Relaxed structures: amorphous Sb19Ge13Te68

A learned potential made each cell by melting and quenching, and DFT then relaxed it at 0 K.

A cell of the glass, with its volume free (Ge13Sb18Te66), relaxed in r2SCAN+rVV10:
97
Lattice="14.9242 0 0 0 14.9242 0 0 0 14.9242" pbc="T T T"
Sb 14.646 11.58 0.036
Te 10.075 1.485 0.143
Te 4.326 13.681 0.177
Te 4.697 3.147 0.368
Te 11.902 12.847 0.442
Te 6.549 10.632 0.526
Sb 0.413 4.111 0.644
Sb 7.263 7.909 1.037
Sb 1.67 0.1 1.118
Te 7.982 4.774 1.083
Sb 0.437 7.971 1.257
Sb 3.807 11.243 1.514
Te 10.085 8.373 1.862
Te 14.019 1.421 1.98
Te 6.756 1.004 2.425
Te 13.649 5.937 2.445
Te 0.963 12.467 2.482
Te 8.38 13.71 2.669
Te 2.881 4.63 2.834
Te 2.697 7.528 2.903
Te 10.596 2.588 3.151
Te 12.971 9.97 3.5
Te 2.541 1.522 3.574
Sb 10.226 10.508 3.686
Te 6.282 7.563 3.774
Sb 10.555 14.837 4.124
Ge 4.86 0.442 4.181
Sb 9.005 6.771 4.417
Te 6.09 10.303 4.42
Te 4.401 12.848 4.425
Sb 0.676 5.501 4.69
Te 14.156 13.91 4.839
Te 7.045 3.362 4.853
Te 14.367 3.003 5.44
Te 11.654 3.682 5.513
Ge 13.992 11.368 5.461
Te 1.394 10.228 5.618
Te 9.754 8.954 6.017
Te 8.709 0.451 6.228
Te 5.309 1.828 6.425
Te 8.762 12.591 6.373
Te 7.231 5.604 6.551
Te 13.604 6.858 6.668
Te 3.472 7.235 7.002
Te 12.792 0.009 7.121
Te 2.516 4.343 7.094
Te 4.68 9.969 7.162
Te 1.917 14.508 7.225
Te 13.03 10.956 7.825
Sb 0.226 8.964 7.894
Te 5.637 13.103 7.972
Te 9.627 4.583 8.072
Sb 14.715 4.591 8.275
Te 7.154 8.454 8.575
Ge 10.155 0.247 8.798
Ge 5.073 6.935 9.079
Ge 3.363 13.515 9.124
Sb 14.778 14.504 9.129
Te 9.341 12.551 9.17
Te 12.107 3.47 9.27
Ge 3.11 2.166 9.422
Te 5.955 4.545 9.613
Te 11.238 7.984 9.714
Te 7.833 1.388 9.776
Ge 4.164 10.146 9.865
Te 1.927 11.456 10.012
Sb 8.76 6.534 10.134
Te 0.523 2.133 10.297
Ge 6.934 13.764 10.281
Te 0.295 6.273 10.524
Te 3.66 7.883 11.084
Te 3.998 0.043 11.198
Sb 12.572 5.656 11.348
Te 3.872 3.932 11.36
Te 11.57 14.859 11.421
Te 5.72 11.353 11.619
Te 13.412 10.976 11.79
Te 9.666 4.091 12.044
Ge 11.486 9.214 12.062
Ge 9.117 1.253 12.331
Te 9.494 10.966 12.497
Ge 11.532 12.568 12.743
Ge 3.11 12.596 12.788
Te 7.935 7.769 12.92
Te 6.277 1.5 13.308
Te 13.428 3.466 13.35
Ge 5.387 9.061 13.276
Te 0.482 13.797 13.348
Te 7.687 13.952 13.267
Sb 6.76 5.161 13.489
Te 12.302 7.494 13.796
Te 2.417 2.356 13.966
Te 1.238 6.409 14.008
Te 2.488 10.085 14.094
Sb 12.834 0.664 14.45
Sb 10.785 4.278 14.665
Te 4.707 6.746 14.776

A cell of the glass, with its volume free (Ge13Sb20Te70), relaxed in r2SCAN+rVV10:
103
Lattice="15.2829 0 0 0 15.2829 0 0 0 15.2829" pbc="T T T"
Te 2.959 1.589 0.05
Te 6.04 3.81 0.058
Te 8.929 6.636 0.455
Te 0.704 9.7 0.604
Sb 6.001 6.784 0.72
Te 5.362 13.81 0.91
Ge 11.278 0.666 1.041
Te 2.691 6.002 1.039
Te 13.623 6.569 1.287
Ge 2.669 13.332 1.353
Sb 0.746 0.438 1.46
Te 14.577 3.03 1.521
Te 5.728 9.755 1.505
Te 8.101 2.663 1.699
Te 9.725 13.965 1.788
Te 10.52 10.384 1.986
Sb 4.012 3.236 2.083
Ge 0.643 7.592 2.221
Te 14.184 12.647 2.278
Ge 9.281 8.169 2.526
Te 2.528 10.792 2.517
Te 12.106 1.314 3.449
Ge 7.045 8.573 3.39
Sb 10.951 4.605 3.456
Te 6.146 6.152 3.538
Te 5.875 1.778 3.817
Sb 7.169 12.289 3.859
Te 2.081 0.753 3.963
Sb 9.267 0.854 4.03
Ge 15.132 3.678 3.995
Ge 0.428 11.439 4.041
Sb 12.204 13.262 4.178
Te 2.039 5.066 4.467
Te 4.47 12.868 4.586
Te 10.173 7.022 4.671
Te 15.07 8.938 4.675
Te 11.702 10.511 4.749
Te 13.299 5.295 4.916
Te 15.174 1.491 5.442
Te 7.547 10.006 5.533
Te 9.513 3.402 5.642
Te 3.543 8.252 5.619
Ge 1.114 13.113 5.815
Te 8.732 13.858 5.799
Sb 5.081 3.31 6.288
Te 13.823 13.688 6.535
Sb 5.712 14.967 6.593
Te 7.027 5.972 6.83
Te 0.911 5.626 7.04
Sb 4.642 11.031 7.023
Ge 1.255 8.686 7.062
Te 3.261 1.134 7.152
Sb 12.097 3.163 7.281
Ge 4.85 7.127 7.59
Te 11.96 11.291 7.593
Te 7.116 1.978 7.76
Te 1.876 11.434 7.754
Te 11.361 8.431 7.886
Te 3.392 5.143 8.648
Sb 8.403 8.614 8.635
Te 5.671 13.17 8.766
Te 11.496 5.376 8.903
Te 10.593 1.328 8.998
Te 14.701 2.935 9.132
Te 5.208 9.027 9.347
Te 14.099 10.884 9.397
Te 8.562 11.28 9.495
Te 8.225 4.766 9.703
Te 14.905 6.639 9.947
Sb 4.525 1.446 10.087
Te 2.226 7.898 10.246
Te 14.141 0.513 10.34
Te 2.862 14.264 10.628
Te 5.546 4.465 10.719
Sb 12.62 8.852 10.726
Ge 13.354 4.433 10.997
Ge 10.6 10.705 11.033
Te 8.668 7.288 11.128
Te 11.397 13.233 11.33
Te 8.469 14.515 11.291
Te 2.398 2.881 11.4
Te 11.412 2.142 11.481
Te 1.797 10.34 11.497
Sb 1.064 0.552 12.219
Te 9.009 3.512 12.212
Te 6.283 0.835 12.425
Te 5.664 11.761 12.666
Te 11.785 6.243 12.991
Te 5.028 7.768 12.985
Te 9.213 9.859 13.129
Te 13.512 10.083 13.349
Te 14.586 3.636 13.362
Sb 4.233 14.195 13.36
Te 3.039 5.951 13.554
Sb 3.444 10.168 13.818
Sb 14.465 6.445 13.851
Sb 11.199 12.837 14.115
Te 8.709 14.313 14.112
Te 1.612 12.698 14.266
Sb 11.386 8.676 14.612
Te 13.028 14.997 14.666
Ge 7.114 11.957 15.066
Te 10.332 2.828 15.196

A cell of the glass, with its volume free (Ge13Sb18Te66), relaxed in r2SCAN+rVV10:
97
Lattice="15.0295 0 0 0 15.0295 0 0 0 15.0295" pbc="T T T"
Te 4.981 0.23 0.212
Te 1.052 13.585 0.508
Te 9.913 10.233 0.74
Te 0.881 1.318 0.787
Sb 3.955 8.115 0.754
Te 3.249 10.851 0.834
Te 11.192 2.039 1.128
Te 6.742 2.174 1.064
Sb 13.748 4.218 1.525
Te 0.734 6.324 1.462
Ge 7.692 11.565 1.46
Sb 9.37 4.084 1.776
Ge 3.193 1.153 1.929
Te 11.492 6.074 1.878
Sb 8.062 7.762 2.156
Te 3.24 3.644 2.571
Te 6.164 5.696 2.77
Te 8.439 13.691 2.75
Te 12.813 14.396 2.882
Te 6.587 9.887 3.249
Sb 0.404 13.661 3.341
Ge 2.654 10.78 3.394
Te 0.074 10.918 3.674
Te 11.45 11.11 3.885
Te 14.155 3.582 4.243
Ge 3.56 15.001 4.15
Te 3.035 8.325 4.284
Te 13.667 7.555 4.418
Te 5.878 1.095 4.697
Te 9.479 3.229 4.654
Ge 11.711 5.406 4.655
Te 4.188 12.496 4.682
Sb 12.225 1.489 4.757
Sb 8.899 11.983 4.965
Te 9.525 7.377 5.141
Te 7.141 4.904 5.223
Ge 11.602 8.959 5.275
Sb 4.107 3.212 5.351
Te 2.043 1.272 5.828
Te 5.111 8.679 6.073
Te 10.563 13.951 6.227
Te 1.718 5.519 6.476
Te 0.097 13.141 7.109
Te 1.258 10.601 7.205
Te 13.263 1.028 7.265
Sb 14.376 7.131 7.252
Te 6.907 13.069 7.492
Sb 8.507 0.309 7.558
Te 12.465 5.091 7.559
Te 12.213 9.591 7.795
Te 9.699 10.944 8.082
Sb 10.1 7.005 8.177
Te 3.444 7.995 8.272
Te 8.595 4.573 8.521
Sb 6.087 5.947 8.465
Te 4.863 3.373 8.576
Te 4.368 14.332 8.565
Te 2.107 3.968 8.836
Te 7.981 8.958 9.051
Te 13.294 13.181 9.242
Sb 2.44 11.876 9.469
Te 1.591 0.227 9.642
Te 13.914 3.445 9.919
Te 10.189 0.303 9.997
Te 4.35 9.886 10.092
Te 14.916 7.521 10.522
Ge 13.071 5.705 10.985
Te 10.816 7.087 11.044
Te 14.824 11.693 11.039
Te 6.85 12.442 10.965
Ge 12.791 9.176 11.176
Ge 5.04 14.525 11.235
Te 6.249 6.565 11.256
Te 2.616 2.005 11.573
Te 7.186 2.19 11.682
Ge 9.043 13.701 11.673
Sb 9.814 3.248 11.801
Sb 3.561 6.017 11.783
Te 10.762 11.669 12.041
Ge 0.994 14.079 12.082
Te 3.317 12.756 12.43
Te 0.153 3.136 12.542
Te 12.907 0.083 13.169
Te 2.763 8.434 13.229
Sb 8.548 9.883 13.284
Te 12.762 4.957 13.475
Ge 10.678 1.405 13.642
Te 8.831 5.078 13.848
Sb 0.107 6.827 13.806
Ge 6.644 3.554 13.852
Te 12.885 8.737 14.017
Te 6.656 11.882 13.988
Te 4.172 4.467 14.082
Te 8.841 14.601 14.117
Sb 11.707 12.878 14.525
Te 6.599 7.835 14.653
Te 14.103 11.214 14.7

A cell of the glass, with its volume free (Ge13Sb20Te70), relaxed in r2SCAN+rVV10:
103
Lattice="15.3721 0 0 0 15.3721 0 0 0 15.3721" pbc="T T T"
Te 7.963 1.307 0.089
Te 0.107 12.772 0.074
Te 2.133 2.745 0.321
Sb 3.451 5.285 0.303
Te 3.085 9.466 0.303
Sb 9.531 11.294 0.375
Te 13.25 0.846 0.586
Te 10.594 6.437 1.355
Sb 0.634 10.227 1.461
Ge 12.801 12.829 1.588
Te 4.379 14.788 1.638
Te 14.672 5.508 1.666
Te 7.403 9.199 1.655
Te 12.055 10.069 1.75
Sb 7.325 14.479 1.943
Sb 8.73 3.115 2.249
Te 6.394 4.692 2.294
Sb 14.88 2.449 2.408
Te 10.347 13.933 2.595
Ge 12.389 5.318 2.919
Ge 9.154 7.803 3.095
Sb 3.399 1.435 3.372
Te 12.086 2.734 3.428
Te 0.949 15.316 3.463
Te 3.173 11.676 3.566
Te 3.382 7.631 4.097
Te 10.4 9.942 4.057
Te 14.363 12.509 4.054
Te 7.84 1.432 4.311
Ge 0.034 6.175 4.297
Te 14.589 9.835 4.38
Te 6.869 12.599 4.703
Te 7.938 6.226 4.838
Sb 10.168 15.316 5.048
Te 0.476 3.652 5.207
Te 12.767 6.529 5.187
Ge 6.736 9.854 5.322
Sb 2.071 9.789 5.4
Te 4.397 0.448 5.81
Sb 4.156 12.95 5.954
Te 3.773 3.809 6.32
Sb 0.999 0.455 6.438
Ge 3.362 6.402 6.444
Sb 13.197 3.514 6.46
Te 8.435 13.94 6.828
Te 6.493 3.759 6.866
Te 12.613 12.709 6.942
Te 13.55 0.592 6.957
Sb 9.695 6.884 7.019
Te 8.839 9.986 7.106
Te 0.918 7.112 7.197
Te 1.208 13.054 7.19
Te 10.011 3.982 7.386
Te 4.77 10.172 7.372
Te 13.219 10.069 7.527
Te 4.983 7.218 8.398
Te 10.319 0.204 8.694
Sb 7.016 10.999 9.036
Te 13.878 4.324 9.189
Ge 5.874 4.732 9.248
Te 4.658 14.018 9.182
Ge 11.751 13.479 9.361
Te 1.306 1.179 9.505
Ge 8.611 7.193 9.482
Te 15.115 10.564 9.472
Te 1.948 4.506 9.841
Sb 1.84 7.323 9.892
Te 11.199 7.485 9.886
Te 7.336 1.329 9.956
Ge 13.923 1.324 9.977
Sb 11.115 4.45 10.012
Sb 1.929 13.833 9.975
Te 4.806 2.558 10.286
Te 10.283 11.619 10.43
Te 7.992 5.018 10.829
Te 7.061 8.819 10.793
Te 14.607 8.138 11.029
Te 3.247 10.318 10.964
Te 13.585 14.043 11.078
Te 10.986 1.735 11.654
Ge 5.245 13.876 11.711
Te 7.56 15.01 12.16
Sb 1.858 3.233 12.427
Te 14.435 2.677 12.646
Sb 11.937 11.144 12.658
Te 5.127 11.397 12.751
Te 1.013 11.85 12.842
Te 3.169 14.94 12.845
Te 11.21 5.812 12.855
Te 14.027 5.85 13.125
Te 1.87 5.931 13.384
Sb 1.289 9.079 13.371
Te 9.764 9.52 13.573
Te 10.327 3.322 13.807
Te 5.366 4.374 13.784
Te 15.181 0.243 14.07
Te 11.23 13.282 14.367
Ge 3.108 12.596 14.455
Te 6.443 7.73 14.867
Te 14.317 8.815 15.022
Te 7.038 12.761 15.006
Te 5.088 1.794 15.344
Ge 7.538 5.301 15.251

A cell of the glass, with its volume free (Ge13Sb18Te66), relaxed in r2SCAN+rVV10:
97
Lattice="15.0196 0 0 0 15.0196 0 0 0 15.0196" pbc="T T T"
Te 10.894 4.052 0.299
Te 3.4 8.237 0.251
Te 5.551 10.311 0.335
Te 2.393 4.58 0.582
Sb 3.557 12.28 0.652
Te 7.57 12.464 0.893
Te 0.013 13.661 1.064
Sb 12.039 7.174 1.248
Te 13.611 9.59 1.366
Te 2.035 1.991 1.547
Ge 7.739 4.778 1.528
Sb 14.082 1.251 1.645
Te 11.121 14.872 1.89
Te 6.139 7.064 1.999
Te 9.14 10.507 2.309
Ge 4.222 5.201 2.426
Te 5.348 13.763 2.386
Ge 9.668 2.117 2.468
Te 14.088 5.316 2.501
Te 5.766 3.111 2.586
Te 2.128 10.742 2.612
Ge 0.918 7.441 2.677
Sb 0.622 12.878 3.728
Te 10.817 8.359 3.946
Ge 12.91 10.097 4.019
Te 2.947 14.533 4.115
Te 2.755 6.225 4.331
Te 11.565 13.676 4.348
Te 14.277 1.086 4.443
Te 11.251 3.288 4.429
Sb 1.128 3.478 4.444
Te 8.209 0.89 4.593
Te 9.065 5.231 4.574
Te 5.637 11.131 4.576
Te 6.714 7.319 4.69
Sb 8.977 12.395 4.701
Sb 13.034 6.008 5.114
Te 14.829 8.338 5.096
Sb 7.238 3.364 5.695
Ge 3.96 12.726 5.82
Te 3.419 2.462 5.866
Sb 4.265 9.123 6.089
Te 10.229 10.337 6.328
Sb 10.414 1.016 6.472
Te 2.13 11.077 6.635
Te 14.718 4.414 6.726
Te 4.645 4.57 7.294
Te 1.09 15.009 7.438
Te 8.792 13.685 7.473
Te 13.174 12.596 7.644
Te 5.202 14.185 7.615
Te 8.967 2.98 7.967
Sb 8.585 7.623 7.951
Te 11.236 6.293 8.052
Te 2.862 6.54 8.161
Te 12.403 8.759 8.215
Te 5.958 9.675 8.323
Sb 10.665 11.974 8.74
Ge 3.088 14.515 9.091
Ge 14.144 14.532 9.092
Te 1.42 2.872 9.328
Te 12.591 1.636 9.432
Te 7.256 5.646 9.438
Te 0.193 8.689 9.62
Sb 5.302 7.601 10.206
Te 2.597 12.246 10.22
Ge 1.971 5.199 10.282
Te 9.29 9.24 10.29
Te 14.537 6.164 10.497
Ge 3.238 1.478 10.597
Te 8.503 0.61 10.684
Te 5.578 2.598 10.807
Sb 10.833 14.054 11.227
Te 10.833 4.859 11.293
Te 2.489 8.98 11.281
Te 5.12 11.759 11.324
Te 0.028 14.229 11.553
Ge 13.517 1.309 11.905
Sb 11.75 8.252 12.049
Te 7.138 8.982 12.022
Te 3.423 5.761 12.402
Te 12.812 10.871 12.354
Te 9.223 12.344 12.829
Ge 7.714 14.512 12.924
Te 2.437 1.329 13.063
Te 14.766 3.266 13.06
Te 5.193 13.89 13.097
Sb 9.091 3.16 13.201
Ge 12.509 4.606 13.268
Sb 4.66 3.345 13.432
Te 11.504 0.777 13.454
Te 7.152 5.228 13.817
Te 1.566 9.693 13.801
Te 13.768 6.841 13.935
Te 10.024 8.683 14.33
Sb 11.426 11.083 14.949
Te 7.76 1.116 14.971

A cell of the glass, with its volume free (Ge13Sb20Te70), relaxed in r2SCAN+rVV10:
103
Lattice="15.3068 0 0 0 15.3068 0 0 0 15.3068" pbc="T T T"
Te 13.881 8.003 0.338
Ge 4.767 1.166 0.887
Te 0.447 4.229 0.995
Te 12.248 14.595 1.114
Te 2.37 0.201 1.172
Te 14.1 1.615 1.244
Te 2.303 8.794 1.205
Te 2.392 11.548 1.406
Te 8.566 2.537 1.809
Te 15.128 12.441 1.841
Sb 5.133 3.679 1.853
Te 6.143 14.531 2.084
Te 6.025 9.89 2.204
Te 9.188 11.934 2.261
Ge 8.823 15.198 2.253
Sb 12.063 11.684 2.473
Sb 13.829 5.632 2.614
Te 10.009 7.698 2.557
Te 2.589 4.828 2.716
Ge 8.421 9.68 3.245
Te 10.723 3.157 3.531
Sb 4.675 7.763 3.511
Te 7.133 6.167 3.647
Te 12.164 9.026 3.66
Ge 14.139 1.323 3.856
Te 0.422 7.251 3.972
Te 3.045 1.545 4.053
Ge 11.933 0.181 4.311
Te 0.796 15.22 4.801
Sb 5.256 15.256 4.832
Te 13.862 3.691 4.923
Te 3.413 12.821 4.904
Te 6.523 2.734 4.982
Te 12.622 12.93 5.068
Te 8.868 14.96 5.102
Te 0.544 10.542 5.431
Sb 5.905 11.437 5.413
Ge 8.197 7.034 5.845
Te 8.624 9.645 5.858
Sb 9.364 2.379 6.018
Te 4.559 9.054 6.072
Te 10.589 5.944 6.227
Te 3.29 4.902 6.286
Ge 10.18 12.804 6.267
Te 14.823 6.625 6.616
Te 12.154 1.201 6.904
Ge 14.74 9.15 7.331
Sb 2.136 11.783 7.41
Sb 5.428 3.401 7.643
Te 4.361 0.584 7.732
Te 12.278 10.029 7.661
Te 6.679 6.52 7.92
Te 0.313 13.981 7.971
Ge 6.913 14.748 8.066
Te 0.898 2.837 8.189
Te 6.419 12.092 8.169
Te 11.191 14.272 8.3
Te 3.126 6.648 8.421
Te 10.959 7.72 8.39
Te 8.194 2.605 9.137
Te 12.491 4.182 9.327
Sb 8.842 5.303 9.299
Te 0.902 9.594 9.478
Te 14.248 6.292 9.739
Sb 2.515 1.152 9.877
Sb 14.05 1.928 9.956
Sb 1.647 4.925 10.241
Te 3.377 12.853 10.569
Te 4.153 3.257 10.688
Te 9.885 11.677 10.672
Te 15.17 13.498 10.704
Te 6.748 14.974 10.745
Te 5.213 9.098 10.884
Ge 14.33 10.893 11.014
Sb 7.999 8.765 11.22
Sb 9.536 14.581 11.328
Sb 5.897 11.93 11.457
Te 7.614 5.987 11.84
Te 11.5 7.835 11.978
Te 9.525 2.228 12.09
Te 0.077 2.912 12.281
Ge 10.519 5.277 12.259
Te 12.687 0.031 12.422
Sb 14.331 7.068 12.945
Te 1.954 6.404 13.01
Ge 2.568 12.572 13.026
Te 0.657 10.728 13.27
Ge 9.83 11.634 13.261
Te 7.036 3.191 13.523
Te 5.226 1.05 13.639
Te 13.227 4.367 13.585
Sb 3.493 8.715 13.782
Te 1.702 14.948 13.756
Te 8.158 9.683 13.921
Te 8.812 13.887 14.014
Te 11.241 1.596 14.229
Te 4.814 11.941 14.189
Te 12.139 11.071 14.38
Te 4.562 4.557 14.463
Sb 14.095 13.274 14.556
Sb 11.094 8.089 14.847
Te 10.469 5.278 14.982
Te 5.583 7.066 15.101
